Relaxed structures: P-3m1 La2O2Se(0001) on F-43m GaAs(111)A

4 cells of La2O2Se(0001) on 4 of GaAs(111)A, with [2-1-10] along [10-1]; the film is strained by −1.9% and −1.9% in the plane and +1.7% along its normal. The learned potential PET-MAD placed the film on the substrate, for up to three pairs of terminations. DFT then relaxed up to 6 Å on each side of the interface, with the rest of the substrate held and the rest of the film rigid, and the same atoms of each slab alone.

The interface (28 As, 28 Ga, 24 La, 24 O and 12 Se atoms), relaxed in r2SCAN+rVV10:
116
Lattice="7.9899 0 0 3.9949 6.9194 0 0 0 57.6" pbc="T T F"
Ga 7.988 0.003 7.154
As 3.997 2.302 8.019
As 7.989 2.205 8.444
As 5.909 5.815 8.433
As 10.079 5.814 8.44
Ga 3.997 0.145 9.101
Ga 2.13 3.381 9.096
Ga 5.86 3.387 9.101
Ga 4.004 6.919 9.662
As 5.996 3.461 11.63
As 9.984 3.462 11.626
As 7.991 6.913 11.628
As 3.994 6.918 11.965
Ga 1.998 1.153 12.518
Ga 5.992 1.153 12.518
Ga 3.995 4.613 12.518
Ga 7.99 4.613 12.518
As 1.998 1.153 14.964
As 5.992 1.153 14.964
As 3.995 4.613 14.964
As 7.99 4.613 14.964
Ga 3.995 2.307 15.78
Ga 7.99 2.307 15.78
Ga 5.992 5.766 15.78
Ga 9.987 5.766 15.78
As 3.995 2.307 18.226
As 7.99 2.307 18.226
As 5.992 5.766 18.226
As 9.987 5.766 18.226
Ga 0 0 19.042
Ga 3.995 0 19.042
Ga 1.998 3.46 19.042
Ga 5.992 3.46 19.042
As 0 0 21.488
As 3.995 0 21.488
As 1.998 3.46 21.488
As 5.992 3.46 21.488
Ga 1.998 1.153 22.303
Ga 5.992 1.153 22.303
Ga 3.995 4.613 22.303
Ga 7.99 4.613 22.303
As 1.985 1.145 24.742
As 6.012 1.151 24.741
As 4.003 4.631 24.742
As 8.004 4.621 24.763
Ga 3.997 2.307 25.482
Ga 7.994 2.317 25.592
Ga 6.004 5.764 25.592
Ga 9.999 5.773 25.602
As 3.99 2.303 27.938
As 7.983 2.065 28.031
As 5.78 5.88 28.032
As 10.252 5.919 28.041
Ga 6.102 3.522 28.491
Ga 9.876 3.542 28.487
Ga 8.005 6.78 28.487
O 4.006 0.016 30.507
O 2.018 3.459 30.507
O 5.987 3.456 30.508
O 0.013 0.006 30.872
La 4.001 2.309 31.134
La 7.998 2.26 31.157
La 5.957 5.795 31.157
La 10.044 5.798 31.159
Se 2.033 1.173 33.243
Se 5.972 1.174 33.243
Se 4.003 4.583 33.243
Se 7.998 4.616 33.22
La 0.006 0.002 35.322
La 4.001 0.001 35.325
La 2.003 3.462 35.325
La 5.999 3.462 35.325
O 4.002 2.309 35.973
O 7.997 2.309 35.973
O 6 5.769 35.973
O 9.995 5.769 35.973
O 0.007 0.002 37.765
O 4.002 0.002 37.765
O 2.005 3.462 37.765
O 6 3.462 37.765
La 4.002 2.308 38.414
La 7.997 2.308 38.414
La 6 5.768 38.414
La 9.995 5.768 38.414
Se 2.005 1.155 40.507
Se 6 1.155 40.507
Se 4.002 4.615 40.507
Se 7.997 4.615 40.507
La 0.007 0.002 42.601
La 4.002 0.002 42.601
La 2.005 3.462 42.601
La 6 3.462 42.601
O 4.002 2.309 43.25
O 7.997 2.309 43.25
O 6 5.769 43.25
O 9.995 5.769 43.25
O 0.007 0.002 45.041
O 4.002 0.002 45.041
O 2.005 3.462 45.041
O 6 3.462 45.041
La 4.002 2.308 45.69
La 7.997 2.308 45.69
La 6 5.768 45.69
La 9.995 5.768 45.69
Se 2.006 1.151 47.79
Se 6.001 1.151 47.79
Se 4.004 4.611 47.79
Se 7.999 4.611 47.79
La 0.005 0.004 49.896
La 4 0.004 49.896
La 2.003 3.464 49.896
La 5.998 3.464 49.896
O 4.001 2.31 50.47
O 7.996 2.31 50.47
O 5.999 5.77 50.47
O 9.994 5.77 50.47

The strained slab of P-3m1 La2O2Se(0001) alone (24 La, 24 O and 12 Se atoms), relaxed in r2SCAN+rVV10:
60
Lattice="7.9899 0 0 3.9949 6.9194 0 0 0 33.6" pbc="T T F"
O 2.002 3.459 6.853
O 5.997 3.458 6.853
O 4 6.918 6.853
O 7.994 6.918 6.853
La 4 2.307 7.442
La 7.995 2.307 7.442
La 5.997 5.767 7.442
La 9.992 5.767 7.442
Se 2.002 1.153 9.526
Se 5.997 1.152 9.526
Se 3.999 4.612 9.526
Se 7.994 4.612 9.526
La 2.001 3.458 11.613
La 5.996 3.458 11.613
La 3.999 6.918 11.613
La 7.994 6.918 11.613
O 4 2.306 12.265
O 7.995 2.306 12.265
O 5.997 5.765 12.265
O 9.992 5.765 12.265
O 2.002 3.459 14.057
O 5.997 3.459 14.057
O 4 6.918 14.057
O 7.995 6.918 14.057
La 4 2.305 14.706
La 7.995 2.305 14.706
La 5.997 5.765 14.706
La 9.992 5.765 14.706
Se 2.002 1.152 16.799
Se 5.997 1.152 16.799
Se 4 4.611 16.799
Se 7.995 4.611 16.799
La 2.002 3.459 18.893
La 5.997 3.459 18.893
La 4 6.918 18.893
La 7.995 6.918 18.893
O 4 2.306 19.542
O 7.995 2.306 19.542
O 5.997 5.765 19.542
O 9.992 5.765 19.542
O 2.002 3.459 21.334
O 5.997 3.459 21.334
O 4 6.918 21.334
O 7.995 6.918 21.334
La 4 2.305 21.983
La 7.995 2.305 21.983
La 5.997 5.765 21.983
La 9.992 5.765 21.983
Se 2.004 1.148 24.082
Se 5.999 1.148 24.082
Se 4.001 4.607 24.082
Se 7.996 4.607 24.082
La 0.003 0.001 26.188
La 3.998 0.001 26.188
La 2 3.461 26.188
La 5.995 3.461 26.188
O 3.999 2.307 26.762
O 7.994 2.307 26.762
O 5.996 5.767 26.762
O 9.991 5.767 26.762

The interface (28 As, 28 Ga, 24 La, 24 O and 12 Se atoms), relaxed in r2SCAN+rVV10:
116
Lattice="7.9899 0 0 3.9949 6.9194 0 0 0 57.6" pbc="T T F"
As 4.051 2.331 6.837
As 7.944 2.33 6.839
As 5.997 5.704 6.834
Ga 0.418 0.232 7.935
Ga 3.59 0.231 7.932
Ga 2.004 2.982 7.932
Ga 5.997 3.459 7.914
As 9.989 3.481 10.342
As 8.008 6.909 10.345
As 11.969 6.908 10.345
As 5.994 3.458 10.367
Ga 1.998 1.155 11.17
Ga 5.993 1.17 11.166
Ga 4.011 4.605 11.166
Ga 7.975 4.605 11.166
As 1.998 1.153 13.623
As 5.992 1.153 13.623
As 3.995 4.613 13.623
As 7.99 4.613 13.623
Ga 3.995 2.307 14.439
Ga 7.99 2.307 14.439
Ga 5.992 5.766 14.439
Ga 9.987 5.766 14.439
As 3.995 2.307 16.885
As 7.99 2.307 16.885
As 5.992 5.766 16.885
As 9.987 5.766 16.885
Ga 0 0 17.701
Ga 3.995 0 17.701
Ga 1.998 3.46 17.701
Ga 5.992 3.46 17.701
As 0 0 20.147
As 3.995 0 20.147
As 1.998 3.46 20.147
As 5.992 3.46 20.147
Ga 1.998 1.153 20.963
Ga 5.992 1.153 20.963
Ga 3.995 4.613 20.963
Ga 7.99 4.613 20.963
As 1.998 1.153 23.409
As 5.992 1.153 23.409
As 3.995 4.613 23.409
As 7.99 4.613 23.409
Ga 7.983 2.311 24.113
Ga 3.999 2.311 24.229
Ga 5.99 5.761 24.239
Ga 10.006 5.756 24.328
As 7.707 2.478 26.47
As 4.074 2.361 26.688
As 5.96 5.696 26.704
As 10.113 5.697 26.928
Ga 8.015 6.903 26.977
Ga 0.179 0.273 27.377
Ga 1.875 3.166 27.36
Ga 5.963 3.493 28.093
As 8.828 1.826 29.274
O 1.938 1.183 30.682
O 3.804 4.724 30.927
O 5.789 1.153 30.987
O 7.89 4.789 30.991
La 5.897 3.517 31.353
La 7.763 0.039 31.522
La 9.842 3.639 31.523
La 3.869 0.074 31.563
Se 7.843 2.39 33.548
Se 3.846 2.415 33.569
Se 5.822 5.839 33.569
Se 9.842 5.85 33.619
La 1.844 1.239 35.653
La 5.838 1.246 35.666
La 3.844 4.698 35.669
La 7.83 4.697 35.666
O 3.841 0.087 36.312
O 7.836 0.087 36.312
O 5.839 3.547 36.312
O 9.834 3.547 36.312
O 1.844 1.24 38.104
O 5.839 1.24 38.104
O 3.841 4.7 38.104
O 7.836 4.7 38.104
La 3.841 0.087 38.753
La 7.836 0.087 38.753
La 5.839 3.547 38.753
La 9.834 3.547 38.753
Se 3.841 2.393 40.847
Se 7.836 2.393 40.847
Se 5.839 5.853 40.847
Se 9.834 5.853 40.847
La 1.844 1.24 42.94
La 5.839 1.24 42.94
La 3.841 4.7 42.94
La 7.836 4.7 42.94
O 3.841 0.087 43.589
O 7.836 0.087 43.589
O 5.839 3.547 43.589
O 9.834 3.547 43.589
O 1.844 1.24 45.381
O 5.839 1.24 45.381
O 3.841 4.7 45.381
O 7.836 4.7 45.381
La 3.841 0.087 46.03
La 7.836 0.087 46.03
La 5.839 3.547 46.03
La 9.834 3.547 46.03
Se 3.842 2.389 48.13
Se 7.837 2.389 48.13
Se 5.84 5.849 48.13
Se 9.835 5.849 48.13
La 1.842 1.242 50.236
La 5.837 1.242 50.236
La 3.839 4.702 50.236
La 7.834 4.702 50.236
O 3.84 0.089 50.809
O 7.835 0.089 50.809
O 5.838 3.549 50.809
O 9.833 3.549 50.809
